Relaxed structures: SnS2

In SnS2, one Sn atom in 12 (site 1 of 2) was replaced by Si, Ge or W. All runs used one cell of 36 atoms, in which the atoms and the lattice relaxed.

SnS2 (R-3m), relaxed in rev-vdW-DF2 (CP2K):
{"group": "R-3m", "cell": {"a": 3.749, "c": 51.751}, "sites": [["S", "6c", 0, 0, 0.1404], ["S", "6c", 0, 0, 0.2507], ["S", "6c", 0, 0, 0.3622], ["Sn", "3a", 0, 0, 0], ["Sn", "6c", 0, 0, 0.4449]]}

Si substituting for Sn (site 1 of 2) in SnS2 (R-3m), 1 in 12, relaxed in r2SCAN+rVV10 (our DFT code):
{"group": "R-3m", "cell": {"a": 7.265, "c": 53.657}, "sites": [["S", "6c", 0, 0, 0.1382], ["S", "6c", 0, 0, 0.2502], ["S", "6c", 0, 0, 0.3604], ["S", "18h", 0.0006, 0.5003, 0.2499], ["S", "18h", 0.0008, 0.5004, 0.8617], ["S", "18h", 0.0255, 0.5127, 0.6408], ["Si", "3a", 0, 0, 0], ["Sn", "6c", 0, 0, 0.4443], ["Sn", "9e", 0, 0.5, 0], ["Sn", "18h", 0, 0.5, 0.5559]]}

Si substituting for Sn (site 1 of 2) in SnS2 (R-3m), 1 in 12, relaxed in rVV10 (our DFT code):
{"group": "R-3m", "cell": {"a": 7.42, "c": 52.624}, "sites": [["S", "6c", 0, 0, 0.1393], ["S", "6c", 0, 0, 0.2512], ["S", "6c", 0, 0, 0.3614], ["S", "18h", 0.0011, 0.5006, 0.2508], ["S", "18h", 0.0013, 0.5007, 0.8606], ["S", "18h", 0.027, 0.5135, 0.6398], ["Si", "3a", 0, 0, 0], ["Sn", "6c", 0, 0, 0.4446], ["Sn", "9e", 0, 0.5, 0], ["Sn", "18h", 0, 0.5, 0.4442]]}

Si substituting for Sn (site 1 of 2) in SnS2 (R-3m), 1 in 12, relaxed in rev-vdW-DF2 (CP2K):
{"group": "R-3m", "cell": {"a": 7.424, "c": 51.843}, "sites": [["S", "6c", 0, 0, 0.1399], ["S", "6c", 0, 0, 0.2518], ["S", "6c", 0, 0, 0.3619], ["S", "18h", 0.0015, 0.5007, 0.2513], ["S", "18h", 0.0016, 0.5008, 0.86], ["S", "18h", 0.0289, 0.5145, 0.6394], ["Si", "3a", 0, 0, 0], ["Sn", "6c", 0, 0, 0.4447], ["Sn", "9e", 0, 0.5, 0], ["Sn", "18h", 0, 0.5, 0.4442]]}

Ge substituting for Sn (site 1 of 2) in SnS2 (R-3m), 1 in 12, relaxed in r2SCAN+rVV10 (our DFT code):
{"group": "R-3m", "cell": {"a": 7.286, "c": 53.626}, "sites": [["Ge", "3a", 0, 0, 0], ["S", "6c", 0, 0, 0.1383], ["S", "6c", 0, 0, 0.25], ["S", "6c", 0, 0, 0.3605], ["S", "18h", 0.0004, 0.5002, 0.2498], ["S", "18h", 0.0006, 0.5003, 0.8617], ["S", "18h", 0.015, 0.5075, 0.6402], ["Sn", "6c", 0, 0, 0.4443], ["Sn", "9e", 0, 0.5, 0], ["Sn", "18h", 0.0001, 0.5, 0.5558]]}

Ge substituting for Sn (site 1 of 2) in SnS2 (R-3m), 1 in 12, relaxed in rVV10 (our DFT code):
{"group": "R-3m", "cell": {"a": 7.444, "c": 52.551}, "sites": [["Ge", "3a", 0, 0, 0], ["S", "6c", 0, 0, 0.1394], ["S", "6c", 0, 0, 0.2509], ["S", "6c", 0, 0, 0.3616], ["S", "18h", 0.0008, 0.5004, 0.2507], ["S", "18h", 0.0009, 0.5004, 0.8605], ["S", "18h", 0.0142, 0.5071, 0.6391], ["Sn", "6c", 0, 0, 0.4446], ["Sn", "9e", 0, 0.5, 0], ["Sn", "18h", 0.0001, 0.5001, 0.5557]]}

Ge substituting for Sn (site 1 of 2) in SnS2 (R-3m), 1 in 12, relaxed in rev-vdW-DF2 (CP2K):
{"group": "R-3m", "cell": {"a": 7.453, "c": 51.746}, "sites": [["Ge", "3a", 0, 0, 0], ["S", "6c", 0, 0, 0.1401], ["S", "6c", 0, 0, 0.2515], ["S", "6c", 0, 0, 0.362], ["S", "18h", 0.0008, 0.5004, 0.2511], ["S", "18h", 0.001, 0.5005, 0.8599], ["S", "18h", 0.0155, 0.5078, 0.6386], ["Sn", "6c", 0, 0, 0.4447], ["Sn", "9e", 0, 0.5, 0], ["Sn", "18h", 0.0001, 0.5001, 0.5556]]}

W substituting for Sn (site 1 of 2) in SnS2 (R-3m), 1 in 12, relaxed in r2SCAN+rVV10 (our DFT code):
{"group": "R-3m", "cell": {"a": 7.32, "c": 53.211}, "sites": [["S", "6c", 0, 0, 0.1382], ["S", "6c", 0, 0, 0.2503], ["S", "6c", 0, 0, 0.3611], ["S", "18h", 0.0001, 0.5, 0.8618], ["S", "18h", 0.0002, 0.5001, 0.7498], ["S", "18h", 0.022, 0.511, 0.6403], ["Sn", "6c", 0, 0, 0.444], ["Sn", "9e", 0, 0.5, 0], ["Sn", "18h", 0, 0.5, 0.556], ["W", "3a", 0, 0, 0]]}

W substituting for Sn (site 1 of 2) in SnS2 (R-3m), 1 in 12, relaxed in rVV10 (our DFT code):
{"group": "R-3m", "cell": {"a": 7.482, "c": 52.146}, "sites": [["S", "6c", 0, 0, 0.1394], ["S", "6c", 0, 0, 0.2512], ["S", "6c", 0, 0, 0.3622], ["S", "18h", 0, 0.5, 0.749], ["S", "18h", 0.0003, 0.5001, 0.8606], ["S", "18h", 0.0259, 0.513, 0.6394], ["Sn", "6c", 0, 0, 0.4443], ["Sn", "9e", 0, 0.5, 0], ["Sn", "18h", 0.0001, 0.5, 0.4442], ["W", "3a", 0, 0, 0]]}

W substituting for Sn (site 1 of 2) in SnS2 (R-3m), 1 in 12, relaxed in rev-vdW-DF2 (CP2K):
{"group": "R-3m", "cell": {"a": 7.484, "c": 51.399}, "sites": [["S", "6c", 0, 0, 0.1401], ["S", "6c", 0, 0, 0.2516], ["S", "6c", 0, 0, 0.3627], ["S", "18h", 0.0002, 0.5001, 0.2514], ["S", "18h", 0.0005, 0.5003, 0.8599], ["S", "18h", 0.0295, 0.5148, 0.639], ["Sn", "6c", 0, 0, 0.4445], ["Sn", "9e", 0, 0.5, 0], ["Sn", "18h", 0.0001, 0.5, 0.4444], ["W", "3a", 0, 0, 0]]}
